Computed properties of RbCd2AsTe (I-4m2)

This crystal was built from RbCd2AsSe (I-4m2; itself a randomly generated crystal) by replacing Se by Te.

We optimised the atoms and lattice with plane-wave PBE in VASP, keeping the symmetry. For comparison we relaxed it with the machine-learned potential PET-OMAD-S.

Computing times, on virtual CPUs of a shared server
Method | k-points | One run
PBE (VASP) | 5×5×5 | 48 s on 1 CPU
mBJ (VASP) | 5×5×5 | 98 s on 1 CPU
PET-OMAD-S | n/a | under 1 s on 1 CPU
One run is the wall time to compute the 5-atom cell from scratch, at fixed geometry with those k-points, plus any analysis of its bands, orbitals and charges, which differs between methods.

A machine-learned potential finds that this structure, once disturbed, distorts and gains at least 87 meV per atom.

Formation energy (eV/atom): PBE gives −0.347, PET-OMAD-S gives −0.273
Volume per atom (Å³): PBE gives 38.57, PET-OMAD-S gives 36.25
Highest TO phonon at Γ (cm⁻¹): PBE gives 171, PET-OMAD-S gives 188

It has no band gap in PBE.

At 0 K, PBE finds a vibration that is very soft or unstable.

Tetragonal, I-4m2 (No. 119), with a = 4.920 Å, c = 15.935 Å
As 2b (0, 0, 1/2)
Te 2c (0, 1/2, 1/4)
Rb 2d (1/2, 0, 1/4)
Cd 4f (0, 1/2, 0.0727)

Rb has 4 Te at 3.48 Å; Cd has 2 As at 2.72 and 1 Te at 2.83 Å.